Relaxed structures: amorphous Zr47Hf30Ti23 oxide

A learned potential made each cell by melting and quenching, and DFT then relaxed it at 0 K.

A cell of the glass, with its volume free (Hf10O68Ti8Zr16), relaxed in r2SCAN+rVV10:
102
Lattice="10.8018 0 0 0 10.8018 0 0 0 10.8018" pbc="T T T"
O 3.336 3.308 0.051
Zr 0.443 9.469 0.118
Zr 5.503 7.724 0.218
Ti 10.321 3.373 0.289
O 0.295 5.17 0.479
O 8.555 4.195 0.676
O 6.103 3.084 0.832
Ti 8.239 9.786 0.789
O 4.814 0.646 0.876
O 6.137 5.747 0.898
O 7.58 0.672 1.133
Ti 7.922 5.859 1.123
O 10.033 10.643 1.137
Zr 4.469 4.369 1.291
O 1.96 8.903 1.34
O 2.229 0.888 1.356
O 7.24 8.093 1.439
O 10.353 7.898 1.498
O 10.458 2.371 1.713
Zr 1.414 6.788 1.708
Hf 3.618 9.966 1.741
O 3.046 5.591 2.088
Hf 6.058 1.656 2.231
O 4.748 8.234 2.301
O 4.006 2.699 2.635
O 8.478 9.643 2.746
Zr 9.425 0.867 2.788
O 8.291 6.139 2.943
O 5.619 10.566 3.138
O 7.927 2.192 3.156
Zr 2.095 1.777 3.298
O 5.265 4.773 3.325
O 0.24 6.137 3.251
Zr 9.639 7.763 3.337
O 2.351 7.634 3.422
Hf 6.584 8.752 3.365
O 1.096 3.412 3.706
Zr 4.081 6.552 3.682
O 3.021 10.373 3.671
O 0.372 0.81 4.038
O 6.087 6.962 4.081
O 5.825 2.022 4.32
O 0.074 8.875 4.486
Hf 0.032 4.726 4.704
O 3.023 5.08 4.737
O 8.746 0.471 4.826
Zr 4.469 3.544 4.763
O 8.945 3.997 4.809
Zr 7.518 5.729 4.926
O 8.153 8.466 4.864
Zr 4.765 0.267 5.008
O 3.301 1.854 4.998
Hf 2.16 8.767 5.062
Hf 7.771 2.302 5.217
O 9.461 6.415 5.333
O 5.803 9.269 5.37
O 3.751 7.455 5.633
O 6.506 4.021 5.798
Hf 10.606 0.417 5.977
O 1.199 7.005 6.032
Ti 7.621 9.968 6.059
O 3.354 10.11 6.092
O 6.633 0.73 6.223
Zr 10.224 8.035 6.397
O 0.909 4.216 6.489
O 6.462 6.423 6.601
O 9.469 2.065 6.674
Hf 2.565 5.583 6.663
O 0.99 9.566 6.679
O 4.118 4.04 6.789
O 9.341 9.893 6.858
Zr 5.098 8.141 7.223
O 1.161 1.279 7.25
Ti 5.632 4.969 7.441
O 7.189 8.882 7.524
O 4.173 6.23 7.917
Zr 10.797 2.905 7.973
Zr 2.573 10.474 7.975
O 4.831 9.984 8.067
O 9.543 7.421 8.174
O 2.967 8.386 8.195
O 9.923 4.576 8.649
O 1.631 5.752 8.55
O 6.571 4.294 8.777
O 6.181 7.335 9.128
Ti 7.934 8.15 9.081
O 3.566 1.105 9.181
O 6.643 1.401 9.181
Ti 2.767 6.981 9.329
Hf 10.476 6.16 9.571
O 1.39 10.584 9.629
Hf 5.35 0.079 9.764
O 9.334 2.382 9.765
O 0.982 2.697 9.863
Zr 7.406 2.96 10.012
O 9.258 9.165 10.074
O 1.153 7.513 10.243
O 6.831 9.454 10.238
O 8.558 6.633 10.348
Ti 2.467 1.804 10.505
O 3.858 6.436 10.664
O 4.199 9.206 10.656

A cell of the glass, with its volume free (Hf10O68Ti8Zr16), relaxed in r2SCAN+rVV10:
102
Lattice="10.681 0 0 0 10.681 0 0 0 10.681" pbc="T T T"
O 2.568 5.945 0.002
Ti 9.91 1.866 0.133
O 5.031 1.356 0.403
O 9.759 0.14 0.48
O 3.169 3.414 0.537
Hf 7.033 4.328 0.53
O 7.255 6.412 0.474
Zr 4.58 10.085 0.663
O 6.546 9.488 0.763
O 8.727 3.076 0.923
Zr 4.15 6.554 1.105
O 8.701 8.353 1.077
Ti 1.001 6.139 1.248
O 0.703 7.978 1.447
O 3.663 8.517 1.567
O 2.986 0.799 1.667
Ti 4.016 2.383 1.655
O 9.848 5.749 1.655
O 0.182 2.212 1.78
Ti 9.937 9.49 1.837
O 5.729 3.234 1.908
O 1.132 4.604 2.336
O 0.862 10.202 2.413
O 7.651 4.768 2.549
Zr 8.327 6.771 2.466
Zr 9.809 3.834 2.594
O 2.405 6.575 2.646
Ti 6.891 9.518 2.694
O 5.307 10.461 2.703
O 8.529 10.523 2.804
O 4.778 5.779 2.888
O 6.53 7.728 2.912
Zr 2.189 8.697 2.944
Zr 1.457 1.402 3.101
O 3.007 2.829 3.236
O 9.613 8.23 3.48
O 8.573 2.624 3.717
Zr 6.536 3.387 3.819
Zr 2.409 4.698 3.954
O 4.13 8.553 4.2
O 2.655 10.567 4.155
O 0.533 3.255 4.265
Ti 4.88 6.956 4.33
O 8.929 5.992 4.445
O 6.377 1.455 4.454
O 10.672 0.692 4.618
Hf 8.433 0.848 4.599
O 6.928 9.654 4.629
O 4.806 3.909 4.815
O 1.389 8.406 4.844
Zr 4.83 10.603 4.764
Hf 10.31 7.436 5.198
O 0.827 5.726 5.285
O 3.444 6.14 5.258
O 7.307 3.942 5.645
O 6.273 7.092 5.57
O 3.793 1.299 5.833
Zr 1.382 10.316 5.761
O 2.324 3.85 5.968
Hf 7.72 5.777 6.086
Zr 0.176 3.379 6.249
O 7.965 0.103 6.486
O 9.143 2.225 6.476
Zr 4.188 3.069 6.465
O 10.329 9.375 6.453
O 8.755 7.532 6.622
Hf 7.117 8.929 6.637
O 5.201 9.644 6.582
Hf 2.218 5.903 6.889
O 9.301 4.753 7.139
O 0.797 1.329 7.156
O 5.956 2.341 7.362
O 2.616 9.989 7.37
O 0.626 7.087 7.571
Zr 9.484 0.509 7.728
O 6.557 5.152 7.776
O 3.568 7.208 7.798
Zr 7.718 3.332 7.892
O 0.938 4.455 7.938
O 3.58 4.701 8.142
O 6.301 7.786 8.187
Ti 10.111 8.383 8.173
Hf 4.219 9.055 8.279
O 8.381 9.371 8.488
O 3.356 2.113 8.642
Hf 5.075 6.077 8.738
Zr 1.87 0.592 8.912
Ti 9.965 5.413 8.923
O 0.226 9.946 8.869
Hf 5.279 1.619 9.148
O 8.922 1.854 9.068
O 5.592 10.341 9.169
O 9.317 7.128 9.336
O 8.515 4.571 9.522
Hf 2.152 3.983 9.649
O 6.605 2.991 9.7
O 3.128 10 9.834
O 0.92 2.192 9.863
O 4.93 7.769 10.131
Zr 7.33 8.179 10.104
O 0.431 4.952 10.31
O 5.171 5.165 10.519

A cell of the glass, with its volume free (Hf10O66Ti7Zr16), relaxed in r2SCAN+rVV10:
99
Lattice="10.662 0 0 0 10.662 0 0 0 10.662" pbc="T T T"
O 4.127 5.803 0.049
O 3.871 1.372 0.27
O 7.272 8.608 0.337
O 8.691 4.011 0.357
Ti 0.442 0.252 0.533
O 3.828 9.088 0.461
O 0.79 2.161 0.562
Ti 9.838 5.381 0.607
O 0.537 8.933 0.76
O 7.446 1.898 1.032
O 6.437 5.691 1.112
Hf 7.568 10.516 1.061
O 9.491 0.248 1.182
Hf 3.874 10.654 1.704
O 1.753 0.198 1.927
Zr 7.006 3.666 1.852
O 2.715 4.244 1.907
O 9.145 6.601 1.875
O 2.528 6.806 2.12
Zr 7.232 7.446 2.069
O 5.81 0.037 2.244
Hf 4.398 5.827 2.165
O 0.176 4.78 2.364
Zr 1.724 2.456 2.457
Zr 1.505 8.499 2.499
O 7.792 9.264 2.791
O 5.297 4.117 2.87
O 5.32 7.441 2.91
O 3.573 1.719 3.065
O 8.382 4.088 3.209
Ti 1.851 5.28 3.24
O 3.251 9.249 3.293
O 10.646 1.819 3.573
O 6.816 2.15 3.553
Hf 9.52 5.697 3.812
O 7.663 6.594 3.912
O 0.692 6.809 3.883
O 0.462 9.328 4.142
Zr 6.86 10.606 4.059
Hf 4.92 2.651 4.227
O 1.819 3.586 4.204
O 3.493 5.67 4.18
O 8.712 0.443 4.455
Hf 8.696 2.56 4.585
Ti 0.082 0.403 4.771
Zr 4.143 8.408 4.935
O 9.964 4.128 5.128
O 6.197 9.089 5.241
O 5.413 0.974 5.259
O 1.682 1.086 5.443
O 9.48 6.798 5.663
Zr 7.145 7.224 5.75
O 2.535 7.48 5.817
Zr 0.565 7.878 5.792
O 4.917 3.842 5.865
Hf 0.846 3.121 6.022
O 5.178 6.899 5.998
O 7.452 2.701 6.123
O 9.912 1.627 6.167
O 3.76 9.916 6.237
O 7.471 5.303 6.439
Zr 3.669 5.508 6.438
O 2.01 4.568 6.62
O 0.22 9.856 6.667
Ti 6.501 3.888 7.065
Zr 5.546 0.298 7.168
Zr 2.203 0.156 7.324
O 7.598 10.454 7.29
O 7.889 7.591 7.572
O 0.253 7.181 7.712
Hf 9.478 0.29 7.83
O 1.299 1.996 7.769
O 10.329 4.179 7.829
Zr 9.24 5.87 7.808
O 3.839 1.137 8.046
O 6.122 2.161 8.261
O 4.992 4.578 8.28
O 3.23 6.367 8.304
O 2.354 9.058 8.442
O 5.298 9.365 8.422
O 7.483 4.475 8.785
O 9.376 1.924 9.03
Hf 7.241 8.865 8.988
O 9.272 9.286 9.011
O 0.645 0.015 9.322
Zr 0.545 3.047 9.332
O 5.922 7.105 9.328
Zr 0.509 8.434 9.342
Zr 4.293 2.568 9.449
O 2.619 3.635 9.364
Zr 3.899 8.099 9.404
Hf 7.573 2.439 9.742
Ti 5.964 5.349 9.729
O 7.217 0.287 9.783
Ti 2.507 5.53 9.819
O 9.457 6.488 9.776
O 1.912 7.204 10.195
O 0.738 4.855 10.345
O 5.838 3.489 10.576

A cell of the glass, with its volume free (Hf10O66Ti8Zr15), relaxed in r2SCAN+rVV10:
99
Lattice="10.6845 0 0 0 10.6845 0 0 0 10.6845" pbc="T T T"
Zr 8.365 3.232 0.104
O 3.083 7.268 0.144
O 8.208 7.386 0.312
O 0.732 6.084 0.513
O 1.961 10.138 0.547
Hf 0.762 1.405 0.738
Zr 3.12 5.225 0.718
O 7.057 9.812 0.681
O 1.584 3.749 0.808
Zr 1.228 8.017 0.873
O 9.666 0.229 0.963
O 7.259 1.784 1.055
O 4.572 0.764 1.156
Zr 9.47 6.04 1.432
O 4.384 3.821 1.456
Zr 6.361 7.706 1.55
O 8.574 4.209 1.915
O 2.409 1.694 2.052
O 5.03 6.282 2.076
O 10.206 7.829 2.141
O 10.558 2.443 2.267
Hf 3.003 10.172 2.321
O 4.816 8.986 2.448
Zr 8.391 0.407 2.528
O 2.202 8.143 2.628
Zr 4.632 2.183 2.69
O 2.543 5.378 2.721
O 7.823 6.734 2.685
Hf 1.616 3.416 2.915
O 10.664 5.192 3.124
O 7.307 9.26 3.1
O 1.361 10.498 3.347
O 6.433 1 3.475
Ti 9.478 3.667 3.5
Hf 4.571 5.095 3.635
O 4.05 0.415 3.772
Hf 8.895 8.103 3.758
Ti 5.596 10.026 3.753
O 8.665 1.951 3.85
O 3.384 3.293 3.904
O 5.887 3.543 3.86
O 9.52 10.053 4.021
Hf 1.673 6.713 4.138
O 0.395 3.185 4.647
O 0.022 7.764 4.673
O 8.319 4.265 4.793
O 5.674 6.334 5.005
Zr 0.707 9.854 5.019
Zr 7.091 2.37 5.087
O 3.296 5.881 5.103
O 2.506 8.386 5.256
O 5.387 9.388 5.416
O 8.344 7.227 5.49
O 0.967 5.778 5.965
Zr 4.249 7.605 5.975
O 5.08 1.69 6.064
Zr 7.268 5.553 6.062
O 0.876 0.826 6.165
O 7.364 0.635 6.41
Ti 0.449 2.541 6.354
O 2.297 3.073 6.512
Zr 10.115 6.917 6.642
O 6.838 3.576 6.706
O 10.533 8.978 6.813
O 9.369 2.29 6.867
Ti 3.759 2.151 7.159
Zr 5.619 10.51 7.276
Hf 2.333 5.015 7.412
O 8.776 5.623 7.504
O 3.51 0.331 7.583
O 5.217 8.548 7.603
O 3.446 6.76 7.686
O 4.156 3.943 7.757
Ti 8.509 1.065 7.884
O 6.252 5.781 7.884
O 0.571 4.049 8.066
O 0.581 7.039 8.356
Zr 6.025 3.693 8.497
O 8.523 8.055 8.5
Ti 0.471 8.819 8.509
O 9.691 10.649 8.71
O 2.268 9.117 8.807
O 7.054 10.467 8.822
O 5.071 1.78 8.884
O 7.641 2.273 9.072
Hf 7.746 6.338 9.214
Hf 4.219 7.895 9.257
Ti 2.931 0.061 9.431
O 2.41 4.962 9.475
O 1.942 1.504 9.672
O 4.583 9.877 9.815
Ti 0.547 4.402 9.885
Zr 8.579 9.375 10.024
O 6.882 4.527 10.133
O 9.364 5.127 10.158
O 5.858 7.256 10.196
O 10.283 2.737 10.261
O 10.533 8.773 10.259
Hf 6.021 0.686 10.489

A cell of the glass, with its volume free (Hf10O68Ti8Zr16), relaxed in r2SCAN+rVV10:
102
Lattice="10.6121 0 0 0 10.6121 0 0 0 10.6121" pbc="T T T"
O 2.595 0.917 0.074
Zr 1.236 7.621 0.134
O 4.96 0.296 0.301
Zr 9.09 2.886 0.643
O 2.982 3.535 0.768
O 4.551 8.54 0.83
Hf 0.76 0.575 0.916
Zr 6.436 9.371 0.947
O 9.043 0.563 1.124
O 2.107 9.446 1.122
O 8.681 4.71 1.337
Zr 8.579 6.659 1.314
Zr 4.007 1.829 1.433
O 5.905 4.469 1.384
O 2.751 6.99 1.372
Zr 4.807 6.237 1.482
O 0.291 2.565 1.619
O 6.551 7.364 1.723
O 10.431 7.882 1.782
Zr 1.706 3.939 2.294
O 0.414 5.41 2.395
Ti 3.241 8.684 2.412
O 8.05 2.598 2.509
O 6.632 10.554 2.5
O 3.457 5.078 2.818
O 3.96 10.379 2.809
O 0.256 0.097 2.896
O 2.405 1.958 2.873
O 5.236 2.256 3.017
Hf 8.526 0.705 3.118
Hf 6.557 3.713 3.225
Ti 10.544 8.858 3.242
O 8.701 9.273 3.264
O 8.635 6.657 3.42
O 1.774 8.587 3.58
O 5.759 5.633 3.671
O 4.017 7.577 3.746
Hf 5.312 0.267 4.236
Ti 4.112 5.778 4.333
Zr 10.428 5.779 4.253
Zr 1.008 1.526 4.416
O 1.01 3.767 4.39
O 7.122 1.116 4.651
O 9.669 1.429 4.752
Hf 8.042 8.093 4.82
O 6.247 9.069 4.823
O 10.32 7.845 4.918
O 1.9 6.058 5.151
O 6.574 3.818 5.33
O 3.763 4.211 5.313
O 9.04 4.899 5.263
Zr 2.441 8.141 5.479
O 1.46 10.39 5.484
O 4.441 1.548 5.61
O 3.934 9.669 5.825
O 8.864 9.713 5.823
Ti 1.944 4.285 6.037
O 1.757 2.304 6.306
Hf 8.074 0.978 6.411
O 4.046 7.14 6.536
O 7.225 7.433 6.599
Zr 5.015 3.369 6.673
Hf 7.993 4.285 6.797
Hf 5.558 8.71 6.799
Hf 3.043 0.63 6.925
O 9.166 2.74 7.017
Zr 10.592 9.52 6.974
O 1.416 8.126 7.139
O 0.662 4.557 7.25
O 6.588 10.361 7.312
O 6.68 2.211 7.403
O 3.443 4.67 7.754
O 9.451 0.477 7.876
O 8.924 5.741 7.921
O 1.312 0.351 7.967
O 4.008 2.181 8.041
O 6.222 4.624 8.04
Zr 0.239 2.219 8.143
O 9.273 8.59 8.292
O 4.194 10.309 8.475
Hf 3.702 6.637 8.555
O 5.612 7.716 8.635
Zr 7.751 7.254 8.69
Zr 5.781 1.107 8.949
Ti 10.586 5.408 8.895
O 1.81 2.963 9.13
Ti 3.364 3.61 9.432
O 1.764 6.036 9.357
O 2.84 8.295 9.46
O 10.081 3.877 9.59
Zr 9.092 10.182 9.73
O 7.106 10.585 9.911
O 10.287 1.426 9.962
O 7.455 2.899 9.967
Ti 6.353 4.344 10.023
O 4.487 5.494 10.081
O 4.973 2.748 10.172
O 7.296 5.922 10.172
O 10.037 6.608 10.228
O 0.256 9.506 10.327
Ti 3.478 9.864 10.264
O 8.08 8.421 10.596

A cell of the glass, with its volume free (Hf10O66Ti7Zr16), relaxed in r2SCAN+rVV10:
99
Lattice="10.6692 0 0 0 10.6692 0 0 0 10.6692" pbc="T T T"
O 2.066 3.677 0.204
O 6.19 10.345 0.324
O 4.659 7.992 0.396
O 6.93 5.873 0.467
Hf 0.892 8.971 0.701
O 0.841 0.555 0.793
O 8.305 3.091 0.837
O 1.879 7.194 0.799
Hf 9.962 1.908 1.16
Zr 6.842 1.532 1.297
Hf 3.608 6.471 1.472
O 7.393 8.367 1.519
O 9.687 9.369 1.565
O 3.733 10.154 1.734
O 10.647 3.722 1.87
Ti 1.832 3.562 2.122
O 9.28 6.619 2.12
Zr 5.561 9.103 2.068
Ti 7.402 6.472 2.155
O 5.859 2.887 2.384
O 8.71 1.241 2.508
O 3.393 4.597 2.451
O 5.508 6.936 2.628
O 1.433 9.153 2.647
O 6.16 0.309 2.762
O 2.112 1.927 2.774
Ti 2.436 0.029 2.885
O 7.769 4.882 3.256
Zr 9.901 5.179 3.445
O 3.018 6.916 3.429
Hf 9.33 8.637 3.427
O 1.255 4.53 3.838
O 7.719 7.494 3.966
O 5.204 9.145 4.038
Zr 6.357 3.595 4.102
O 0.046 7.31 4.12
O 9.972 2.994 4.313
O 8.112 10.02 4.364
Zr 9.229 1.126 4.519
Hf 3.154 5.067 4.503
Zr 1.864 8.135 4.543
O 10.634 10.226 4.518
O 2.734 10.127 4.556
O 7.217 1.867 4.725
Hf 6.259 0.077 4.776
O 5.162 5.549 4.939
Zr 5.912 7.448 4.957
O 4.509 3.346 5.194
O 9.786 5.117 5.499
Ti 0.529 3.533 5.676
O 4.627 0.779 5.843
O 2.108 6.364 5.758
O 1.118 1.774 5.923
O 4.048 7.878 5.961
O 2.318 3.957 6.052
O 7.163 4.045 6.069
O 6.358 9.256 6.295
O 9.309 1.093 6.561
Zr 3.209 2.167 6.576
O 6.99 6.697 6.58
Hf 0.478 10.36 6.589
O 1.818 8.747 6.692
O 9.68 8.991 6.705
Hf 5.425 4.645 6.864
Zr 4.062 9.737 6.879
Zr 8.62 4.905 7.103
Ti 2.728 7.072 7.328
Hf 7.925 8.449 7.398
O 10.609 3.889 7.506
O 2.52 0.403 7.56
O 4.129 5.896 7.783
O 4.593 3.108 7.885
O 9.156 6.686 7.997
O 5.051 10.564 8.404
O 0.073 0.207 8.52
Zr 8.989 1.279 8.523
O 2.208 2.844 8.546
O 8.291 3.269 8.509
O 1.427 6.26 8.518
O 6.498 5.172 8.552
O 3.99 8.252 8.556
O 8.051 10.152 8.575
Ti 0.734 3.928 9.22
Ti 10.483 6.721 9.212
O 7.034 7.989 9.289
Zr 5.363 6.796 9.382
Hf 1.645 0.982 9.559
O 10.586 2.381 9.797
Zr 3.963 3.277 9.857
O 10.119 5.109 9.968
O 10.086 8.326 10.009
O 2.191 9.699 9.967
Zr 4.279 9.946 10.043
Zr 7.393 4.157 10.16
O 3.569 1.318 10.273
O 5.919 2.803 10.391
O 4.279 5.332 10.511
O 8.613 0.755 10.628
Zr 8.188 9.365 10.574
